Relaxed surfaces of ZrSi2 (Cmcm)

Miller indices refer to the conventional cell with roughly a = 3.7 Å, b = 14.8 Å, c = 3.7 Å. A slab's termination, or an adsorbate's site, needn't be the most stable one. Unless it was free, the lattice is the bulk crystal's, which may come from another functional.

A (021) slab (20 Si and 10 Zr atoms), relaxed in r2SCAN:
30
Lattice="3.6869 0 0 1.8435 8.289 0 0 0 30.4773" pbc="T T F"
Si 3.687 5.883 7.495
Si 3.687 2.04 7.916
Zr 1.843 7.664 8.592
Zr 1.844 4.127 8.734
Si 1.845 1.352 9.403
Si 3.687 6.05 9.812
Si 3.688 3.855 10.717
Si 3.687 0.489 11.15
Zr 1.844 6.038 11.817
Zr 1.844 2.411 12.106
Si 3.687 7.975 12.764
Si 3.687 4.475 13.067
Si 3.687 2.316 14.083
Si 1.843 7.164 14.425
Zr 1.844 4.429 15.093
Zr 1.843 0.796 15.384
Si 3.687 6.35 16.052
Si 3.687 2.909 16.394
Si 3.687 0.75 17.411
Si 1.843 5.539 17.714
Zr 1.843 2.814 18.371
Zr 3.687 7.476 18.66
Si 3.687 4.736 19.327
Si 3.686 1.37 19.76
Si 1.843 7.464 20.666
Si 1.842 3.873 21.075
Zr 1.843 1.099 21.744
Zr 3.687 5.85 21.886
Si 3.686 3.185 22.562
Si 1.844 7.631 22.982

A (010) slab (8 Si and 4 Zr atoms), relaxed in r2SCAN:
12
Lattice="3.6666 0 0 0 3.6869 0 0 0 28.3313" pbc="T T F"
Si 0.917 0 7.774
Zr 2.75 1.843 8.329
Si 2.75 0 10.451
Si 0.917 1.843 10.458
Zr 0.917 0 12.602
Si 2.75 1.843 13.394
Si 0.917 1.843 14.938
Zr 2.75 0 15.729
Si 0.917 0 17.88
Si 2.75 1.843 17.873
Zr 0.917 1.843 20.003
Si 2.75 0 20.557

A (130) slab (20 Si and 10 Zr atoms), relaxed in r2SCAN:
30
Lattice="3.6666 0 0 0 9.2655 0 0 0 28.3158" pbc="T T F"
Si 0.917 0.492 7.567
Si 0.917 5.989 7.56
Zr 0.917 3.143 7.881
Si 2.75 4.972 8.602
Zr 2.75 7.861 8.735
Si 2.75 1.386 8.968
Si 0.917 2.542 10.519
Zr 0.917 5.348 10.645
Si 0.917 8.353 10.658
Si 2.75 7.119 11.584
Zr 2.75 0.798 11.77
Si 2.75 3.624 11.96
Si 0.917 4.723 13.421
Zr 0.917 7.535 13.58
Si 0.917 1.26 13.712
Si 2.75 0.014 14.604
Zr 2.75 3.006 14.736
Si 2.75 5.817 14.895
Si 0.917 6.916 16.356
Zr 0.917 0.476 16.546
Si 0.917 3.421 16.732
Si 2.75 2.188 17.658
Zr 2.75 5.193 17.67
Si 2.75 7.998 17.797
Si 0.917 9.154 19.347
Zr 0.917 2.679 19.581
Si 0.917 5.569 19.714
Zr 2.75 7.397 20.435
Si 2.75 0.783 20.749
Si 2.75 4.552 20.756

A (111) slab (40 Si and 20 Zr atoms), relaxed in r2SCAN:
60
Lattice="5.1997 0 0 2.5854 15.0936 0 0 0 27.806" pbc="T T F"
Si 3.337 7.477 7.933
Si 7.229 15.024 7.933
Si 4.584 2.262 8.236
Si 3.277 9.809 8.236
Zr 1.99 0.985 8.544
Zr 5.882 8.532 8.544
Si 1.889 6.013 9.081
Si 5.781 13.56 9.081
Zr 4.533 5.217 9.242
Zr 3.226 12.764 9.242
Si 0.749 2.906 10.156
Si 3.209 2.893 10.171
Si 1.902 10.44 10.171
Si 4.642 10.452 10.156
Si 5.889 7.237 10.808
Si 4.582 14.784 10.808
Zr 4.585 0.537 10.891
Zr 3.278 8.084 10.891
Zr 1.978 4.816 11.716
Zr 5.871 12.363 11.717
Si 4.566 5.572 11.857
Si 3.258 13.119 11.858
Si 0.677 2.42 12.617
Si 3.302 2.425 12.615
Si 1.995 9.972 12.615
Si 4.57 9.967 12.617
Si 3.285 6.859 13.402
Si 7.177 14.406 13.403
Zr 1.997 0.102 13.525
Zr 5.89 7.649 13.525
Zr 4.596 4.31 14.281
Zr 3.289 11.857 14.282
Si 2.002 5.1 14.403
Si 5.894 12.647 14.404
Si 0.716 1.992 15.189
Si 3.292 1.987 15.191
Si 1.984 9.534 15.191
Si 4.609 9.539 15.189
Si 5.92 6.387 15.948
Si 4.613 13.934 15.949
Zr 3.308 7.143 16.089
Zr 7.2 14.69 16.09
Zr 2.009 3.875 16.915
Zr 5.901 11.422 16.915
Si 4.597 4.722 16.998
Si 3.289 12.269 16.998
Si 3.384 1.519 17.635
Si 2.077 9.066 17.635
Si 0.644 1.506 17.65
Si 4.537 9.053 17.65
Zr 5.953 6.742 18.564
Zr 4.646 14.289 18.564
Si 3.397 5.946 18.725
Si 7.29 13.493 18.725
Zr 4.604 3.427 19.262
Zr 3.296 10.974 19.262
Si 2.009 2.15 19.57
Si 5.901 9.697 19.57
Si 1.95 4.481 19.873
Si 5.842 12.028 19.873

A (131) slab (20 Si and 10 Zr atoms), relaxed in r2SCAN:
30
Lattice="5.1997 0 0 1.2783 8.3948 0 0 0 24.6464" pbc="T T F"
Si 3.296 6.332 7.311
Zr 4.53 3.699 7.69
Si 1.921 4.496 7.73
Si 0.647 1.135 7.772
Si 3.313 1.13 7.768
Zr 5.87 7.053 7.929
Si 5.879 5.09 9.749
Zr 1.977 2.516 9.843
Si 1.957 8.367 10.008
Si 4.582 8.375 10.007
Zr 3.256 5.855 10.137
Si 4.577 3.165 10.257
Si 3.277 3.95 12.109
Zr 4.607 1.272 12.201
Si 1.992 7.155 12.318
Si 4.572 7.16 12.329
Zr 5.878 4.648 12.445
Si 2.009 1.971 12.537
Si 0.71 2.756 14.39
Zr 2.03 0.065 14.51
Si 1.982 5.94 14.639
Si 4.607 5.947 14.638
Zr 3.309 3.404 14.804
Si 4.607 0.83 14.897
Zr 5.894 7.262 16.717
Si 3.366 1.424 16.916
Si 1.974 4.79 16.879
Si 4.639 4.785 16.874
Zr 0.756 2.221 16.956
Si 3.268 7.983 17.335

A (151) slab (48 Si and 24 Zr atoms), relaxed in r2SCAN:
72
Lattice="9.9646 0 0 1.3943 10.3056 0 0 0 26.7106" pbc="T T F"
Si 6.129 1.136 7.69
Si 6.826 6.289 7.69
Zr 6.065 3.77 8.202
Zr 6.763 8.923 8.202
Si 8.263 2.154 8.572
Si 8.606 4.753 8.558
Si 8.96 7.307 8.572
Si 9.303 9.905 8.558
Zr 0.934 3.183 9.01
Zr 1.631 8.336 9.01
Si 3.612 3.994 9.15
Si 4.309 9.147 9.15
Si 1.357 0.549 9.175
Si 2.054 5.702 9.175
Zr 4.054 1.382 9.949
Zr 4.751 6.535 9.949
Si 6.644 2.376 10.487
Si 6.998 4.937 10.495
Si 7.342 7.529 10.487
Si 7.695 10.09 10.495
Zr 8.967 0.749 10.882
Zr 9.665 5.902 10.882
Si 1.685 1.715 11.296
Si 2.382 6.867 11.296
Si 9.837 3.257 11.408
Si 10.534 8.41 11.408
Zr 2.671 4.206 11.862
Zr 3.368 9.359 11.862
Si 4.584 0.011 12.393
Si 4.919 2.574 12.388
Si 5.281 5.163 12.393
Si 5.616 7.727 12.388
Zr 7.561 3.539 12.897
Zr 8.259 8.691 12.897
Si 7.791 0.875 13.332
Si 8.488 6.028 13.332
Si 10.346 4.498 13.378
Si 11.043 9.651 13.378
Zr 0.611 1.835 13.814
Zr 1.308 6.987 13.814
Si 2.892 0.21 14.317
Si 3.253 2.799 14.323
Si 3.589 5.363 14.317
Si 3.95 7.952 14.323
Zr 5.501 1.167 14.848
Zr 6.199 6.32 14.848
Si 8.3 2.116 15.302
Si 8.997 7.269 15.302
Si 6.487 3.659 15.414
Si 7.184 8.811 15.414
Zr 9.17 4.624 15.829
Zr 9.867 9.777 15.829
Si 1.174 0.436 16.215
Si 1.528 2.997 16.223
Si 1.872 5.589 16.215
Si 2.225 8.15 16.223
Zr 4.118 3.991 16.762
Zr 4.815 9.144 16.762
Si 6.816 4.824 17.536
Si 7.513 9.977 17.536
Si 4.56 1.379 17.561
Si 5.258 6.532 17.561
Zr 7.238 2.19 17.7
Zr 7.936 7.343 17.7
Si 9.874 3.219 18.139
Si 10.571 8.372 18.139
Si 9.531 0.621 18.152
Si 10.228 5.773 18.152
Zr 2.107 1.603 18.509
Zr 2.804 6.756 18.509
Si 2.043 4.237 19.02
Si 2.74 9.39 19.02

A (061) slab (72 Si and 36 Zr atoms), relaxed in r2SCAN:
108
Lattice="11.0608 0 0 1.8435 13.2762 0 0 0 28.3393" pbc="T T F"
Si 3.687 2.958 8.766
Si 7.374 2.958 8.766
Si 11.061 2.958 8.766
Si 3.687 5.255 8.808
Si 7.374 5.254 8.808
Si 11.061 5.255 8.808
Zr 1.843 7.168 9.014
Zr 5.53 7.168 9.014
Zr 9.217 7.168 9.014
Si 1.843 12.11 9.017
Si 5.53 12.11 9.018
Si 9.217 12.11 9.017
Zr 1.844 0.978 9.373
Zr 5.53 0.978 9.374
Zr 9.218 0.978 9.374
Si 1.844 9.851 9.511
Si 5.531 9.851 9.511
Si 9.218 9.851 9.511
Si 3.687 8.557 10.568
Si 7.374 8.557 10.568
Si 11.061 8.558 10.568
Zr 1.844 4.334 10.78
Zr 5.531 4.334 10.78
Zr 9.218 4.334 10.78
Si 3.687 0.017 11.088
Si 7.374 0.017 11.088
Si 11.061 0.017 11.088
Si 3.687 2.355 11.108
Si 7.374 2.355 11.108
Si 11.061 2.355 11.108
Zr 3.687 11.268 11.336
Zr 7.374 11.269 11.336
Zr 11.061 11.269 11.335
Si 1.844 7.006 11.672
Si 5.531 7.006 11.672
Si 9.218 7.005 11.672
Si 3.687 5.474 12.624
Si 7.374 5.474 12.624
Si 11.061 5.474 12.624
Zr 1.844 1.27 12.891
Zr 5.53 1.27 12.891
Zr 9.218 1.27 12.891
Si 1.843 10.167 12.999
Si 5.53 10.167 12.999
Si 9.217 10.168 12.999
Si 1.844 12.561 13.305
Si 5.53 12.56 13.305
Si 9.218 12.561 13.305
Zr 3.687 8.217 13.417
Zr 7.374 8.217 13.417
Zr 11.061 8.217 13.417
Si 1.843 3.976 13.634
Si 5.53 3.976 13.633
Si 9.217 3.976 13.634
Si 3.687 2.436 14.706
Si 7.374 2.436 14.706
Si 11.061 2.436 14.706
Zr 3.687 11.471 14.922
Zr 7.374 11.471 14.922
Zr 11.061 11.471 14.922
Si 1.843 7.128 15.034
Si 5.53 7.128 15.034
Si 9.217 7.128 15.034
Si 1.843 9.521 15.34
Si 5.53 9.521 15.34
Si 9.218 9.521 15.34
Zr 3.687 5.142 15.449
Zr 7.374 5.142 15.449
Zr 11.061 5.142 15.449
Si 1.843 0.939 15.716
Si 5.53 0.939 15.716
Si 9.217 0.939 15.716
Si 1.843 12.683 16.667
Si 5.53 12.683 16.667
Si 9.217 12.683 16.667
Zr 3.687 8.42 17.004
Zr 7.374 8.42 17.004
Zr 11.061 8.42 17.004
Si 1.843 4.057 17.232
Si 5.53 4.057 17.232
Si 9.217 4.057 17.232
Si 1.843 6.395 17.251
Si 5.531 6.395 17.251
Si 9.217 6.395 17.251
Zr 3.687 2.078 17.559
Zr 7.373 2.078 17.559
Zr 11.06 2.079 17.559
Si 3.687 11.131 17.772
Si 7.374 11.131 17.771
Si 11.061 11.131 17.772
Si 1.843 9.837 18.828
Si 5.53 9.837 18.828
Si 9.216 9.837 18.828
Zr 3.687 5.434 18.966
Zr 7.374 5.434 18.966
Zr 11.06 5.434 18.966
Si 1.844 7.578 19.322
Si 5.531 7.578 19.322
Si 9.218 7.578 19.322
Zr 1.843 12.52 19.325
Zr 5.53 12.52 19.325
Zr 9.217 12.52 19.326
Si 1.843 1.158 19.532
Si 5.53 1.158 19.532
Si 9.217 1.158 19.531
Si 1.843 3.455 19.574
Si 5.53 3.455 19.574
Si 9.217 3.454 19.574
